Relaxed structures: P4/mmm Ba2Nb5O9(001) on Cmcm YGe3(001)

5 cells of Ba2Nb5O9(001) on 2 of YGe3(001), with [100] along [100]; the film is strained by +1.0% and −4.1% in the plane and +1.2% along its normal. The learned potential PET-MAD placed the film on the substrate, for up to three pairs of terminations. DFT then relaxed up to 6 Å on each side of the interface, with the rest of the substrate held and the rest of the film rigid, and the same atoms of each slab alone.

The strained slab of P4/mmm Ba2Nb5O9(001) alone (10 Ba, 25 Nb and 45 O atoms), relaxed in r2SCAN+rVV10:
80
Lattice="3.9983 0 0 0 21.0452 0 0 0 24" pbc="T T F"
O 0.118 1.6 6.867
O 2.117 3.705 6.888
O 0.118 5.809 6.867
O 2.117 7.914 6.888
O 0.118 10.018 6.867
O 2.117 12.123 6.887
O 0.118 14.227 6.867
O 2.117 16.332 6.887
O 0.118 18.436 6.867
O 2.117 20.541 6.888
Nb 2.117 1.6 6.963
Nb 2.117 5.809 6.963
Nb 2.117 10.018 6.963
Nb 2.117 14.227 6.963
Nb 2.117 18.436 6.963
Nb 0.118 1.598 8.943
Nb 2.117 3.698 8.936
Nb 0.118 5.807 8.943
Nb 2.117 7.906 8.936
Nb 0.118 10.016 8.943
Nb 2.117 12.114 8.936
Nb 0.118 14.225 8.943
Nb 2.117 16.325 8.936
Nb 0.118 18.434 8.943
Nb 2.117 20.535 8.936
O 0.118 3.703 9.029
O 0.118 7.912 9.029
O 0.118 12.121 9.03
O 0.118 16.33 9.03
O 0.118 20.54 9.03
Nb 2.117 1.6 11.007
Nb 2.117 5.809 11.007
Nb 2.117 10.018 11.007
Nb 2.117 14.227 11.007
Nb 2.117 18.436 11.007
O 0.118 1.599 11.092
O 2.117 3.704 11.103
O 0.118 5.808 11.092
O 2.117 7.913 11.103
O 0.118 10.017 11.092
O 2.117 12.122 11.103
O 0.118 14.226 11.092
O 2.117 16.331 11.103
O 0.118 18.436 11.092
O 2.117 20.54 11.103
Ba 0.119 3.705 13.026
Ba 0.119 7.914 13.026
Ba 0.119 12.123 13.026
Ba 0.119 16.332 13.026
Ba 0.119 20.541 13.026
O 2.115 1.598 13.169
O 2.115 5.807 13.169
O 2.115 10.017 13.169
O 2.115 14.226 13.169
O 2.115 18.435 13.169
O 0.117 1.599 15.172
Nb 2.117 1.599 15.159
O 2.118 3.703 15.184
O 0.117 5.808 15.172
Nb 2.117 5.808 15.159
O 2.118 7.912 15.184
O 0.117 10.017 15.172
Nb 2.117 10.018 15.159
O 2.118 12.121 15.184
O 0.117 14.226 15.172
Nb 2.117 14.227 15.159
O 2.118 16.33 15.184
O 0.117 18.435 15.172
Nb 2.117 18.436 15.159
O 2.118 20.539 15.184
Ba 0.123 3.703 17.07
Ba 0.123 7.912 17.07
Ba 0.123 12.121 17.07
Ba 0.123 16.33 17.07
Ba 0.123 20.539 17.07
O 2.113 1.594 17.16
O 2.113 5.803 17.16
O 2.113 10.012 17.16
O 2.113 14.221 17.16
O 2.113 18.43 17.16

The interface (10 Ba, 36 Ge, 25 Nb, 45 O and 12 Y atoms), relaxed in r2SCAN+rVV10:
128
Lattice="3.9983 0 0 0 21.0452 0 0 0 38.4" pbc="T T F"
Ge 1.998 0.544 7.479
Ge 3.998 11.066 7.479
Y 2.003 8.862 7.657
Y 0.004 19.385 7.657
Ge 0.007 6.667 7.755
Ge 2.006 17.189 7.755
Ge 0.003 4.26 7.904
Ge 2.003 14.782 7.904
Y 3.997 1.758 9.489
Ge 2.009 6.469 9.485
Y 1.998 12.28 9.489
Ge 0.009 16.992 9.485
Ge 1.997 3.996 9.643
Ge 0.003 9.811 9.61
Ge 3.996 14.519 9.643
Ge 2.002 20.334 9.61
Ge 1.999 0.793 11.571
Ge 0.007 4.051 11.617
Y 2.002 8.763 11.558
Ge 0 11.316 11.571
Ge 2.006 14.574 11.617
Y 0.003 19.285 11.558
Ge 3.998 6.522 11.714
Ge 1.999 17.045 11.714
Y 0.005 1.768 13.464
Ge 1.988 4.048 13.513
Ge 2.022 6.492 13.494
Ge 3.989 9.711 13.545
Y 1.991 12.298 13.493
Ge 3.997 14.562 13.489
Ge 0.002 17.003 13.486
Ge 2.003 20.168 13.475
Ge 2.015 0.676 15.363
Ge 3.977 11.328 15.457
Ge 1.978 14.614 15.504
Y 0.005 19.26 15.55
Ge 0.034 4.091 15.562
Y 1.978 8.767 15.611
Ge 1.988 17.071 15.798
Ge 3.95 6.553 15.866
Y 0.027 1.672 17.173
Ge 3.975 14.534 17.184
Ge 2.031 3.898 17.341
Y 1.962 12.333 17.425
Ge 1.953 6.362 17.533
Ge 3.975 10.06 17.547
Ge 3.982 17.002 17.534
Ge 2.02 20.541 17.521
Ba 3.887 19.389 20.215
Ba 3.888 6.91 20.261
Ba 3.815 15.287 20.515
O 1.84 13.038 20.634
O 1.739 0.621 20.727
Ba 3.765 2.704 20.669
O 1.774 4.738 20.747
O 1.822 8.899 20.747
Ba 3.825 10.97 20.704
O 1.834 17.391 20.69
Nb 1.798 0.486 22.592
Nb 1.8 4.774 22.628
Nb 1.82 8.882 22.638
Nb 1.82 13.154 22.571
O 3.822 13.152 22.613
O 1.819 15.239 22.557
Nb 1.819 17.393 22.579
O 3.819 17.365 22.65
O 1.804 19.473 22.611
O 3.786 0.522 22.682
O 1.8 2.643 22.66
O 3.795 4.734 22.693
O 1.806 6.828 22.687
O 3.818 8.913 22.696
O 1.819 11.035 22.655
O 1.818 13.162 24.603
O 1.816 17.348 24.628
O 1.79 0.514 24.651
Ba 3.802 2.615 24.688
O 1.798 4.738 24.669
Ba 3.807 6.824 24.707
O 1.814 8.94 24.667
Ba 3.812 11.044 24.692
Ba 3.812 15.263 24.67
Ba 3.806 19.465 24.675
O 3.806 0.519 26.677
O 1.807 2.624 26.689
O 3.806 4.729 26.677
O 1.807 6.833 26.689
O 3.806 8.938 26.677
O 1.807 11.042 26.689
O 3.806 13.147 26.677
O 1.807 15.251 26.689
O 3.806 17.356 26.677
O 1.807 19.46 26.689
Nb 1.808 0.52 26.778
Nb 1.808 4.729 26.778
Nb 1.808 8.938 26.778
Nb 1.808 13.148 26.778
Nb 1.808 17.357 26.778
O 3.808 2.622 28.738
O 3.808 6.831 28.738
O 3.808 11.04 28.738
O 3.808 15.249 28.738
O 3.808 19.458 28.738
Nb 3.809 0.517 28.849
Nb 3.809 4.726 28.849
Nb 3.809 8.936 28.849
Nb 3.809 13.145 28.849
Nb 3.809 17.354 28.849
Nb 1.809 2.613 28.87
Nb 1.809 6.822 28.87
Nb 1.809 11.031 28.87
Nb 1.809 15.24 28.87
Nb 1.809 19.449 28.87
Nb 1.811 0.527 30.818
Nb 1.811 4.736 30.818
Nb 1.811 8.945 30.818
Nb 1.811 13.154 30.818
Nb 1.811 17.363 30.818
O 1.805 2.624 30.918
O 1.805 6.833 30.918
O 1.805 11.042 30.918
O 1.805 15.251 30.918
O 1.805 19.46 30.918
O 3.808 0.517 30.952
O 3.808 4.726 30.952
O 3.808 8.935 30.952
O 3.808 13.145 30.952
O 3.808 17.354 30.952

The strained slab of P4/mmm Ba2Nb5O9(001) alone (10 Ba, 25 Nb and 45 O atoms), relaxed in r2SCAN+rVV10:
80
Lattice="3.9983 0 0 0 21.0452 0 0 0 24" pbc="T T F"
O 1.798 0.518 6.88
Ba 3.799 2.624 6.917
O 1.798 4.727 6.88
Ba 3.799 6.833 6.917
O 1.798 8.936 6.88
Ba 3.799 11.043 6.917
O 1.798 13.145 6.88
Ba 3.799 15.251 6.916
O 1.798 17.355 6.88
Ba 3.799 19.46 6.916
Nb 1.799 0.519 8.839
O 3.798 0.519 8.835
O 1.799 2.623 8.82
Nb 1.799 4.728 8.839
O 3.798 4.728 8.835
O 1.799 6.833 8.82
Nb 1.799 8.937 8.838
O 3.798 8.937 8.835
O 1.799 11.042 8.82
Nb 1.799 13.146 8.839
O 3.798 13.146 8.835
O 1.799 15.251 8.82
Nb 1.799 17.355 8.838
O 3.798 17.355 8.835
O 1.799 19.46 8.82
O 1.799 0.52 10.836
O 1.799 4.729 10.836
O 1.799 8.938 10.836
O 1.799 13.147 10.836
O 1.799 17.356 10.836
Ba 3.798 2.623 10.965
Ba 3.798 6.832 10.965
Ba 3.798 11.041 10.965
Ba 3.798 15.251 10.965
Ba 3.798 19.459 10.965
O 3.798 0.518 12.89
O 1.799 2.623 12.902
O 3.798 4.727 12.89
O 1.799 6.832 12.902
O 3.798 8.936 12.89
O 1.799 11.041 12.902
O 3.798 13.145 12.89
O 1.799 15.25 12.902
O 3.798 17.354 12.89
O 1.799 19.459 12.902
Nb 1.799 0.519 12.991
Nb 1.799 4.728 12.991
Nb 1.799 8.937 12.991
Nb 1.799 13.146 12.991
Nb 1.799 17.355 12.991
O 3.8 2.621 14.951
O 3.8 6.83 14.951
O 3.8 11.039 14.951
O 3.8 15.248 14.951
O 3.8 19.457 14.951
Nb 3.8 0.516 15.062
Nb 1.801 2.612 15.083
Nb 3.8 4.725 15.062
Nb 1.801 6.821 15.083
Nb 3.8 8.934 15.062
Nb 1.801 11.03 15.083
Nb 3.8 13.143 15.062
Nb 1.801 15.239 15.083
Nb 3.8 17.352 15.062
Nb 1.801 19.448 15.083
Nb 1.802 0.526 17.031
Nb 1.802 4.735 17.031
Nb 1.802 8.944 17.031
Nb 1.802 13.153 17.031
Nb 1.802 17.362 17.031
O 1.797 2.623 17.131
O 1.797 6.832 17.131
O 1.797 11.041 17.131
O 1.797 15.25 17.131
O 1.797 19.459 17.131
O 3.8 0.516 17.166
O 3.8 4.725 17.166
O 3.8 8.934 17.166
O 3.8 13.143 17.166
O 3.8 17.352 17.166
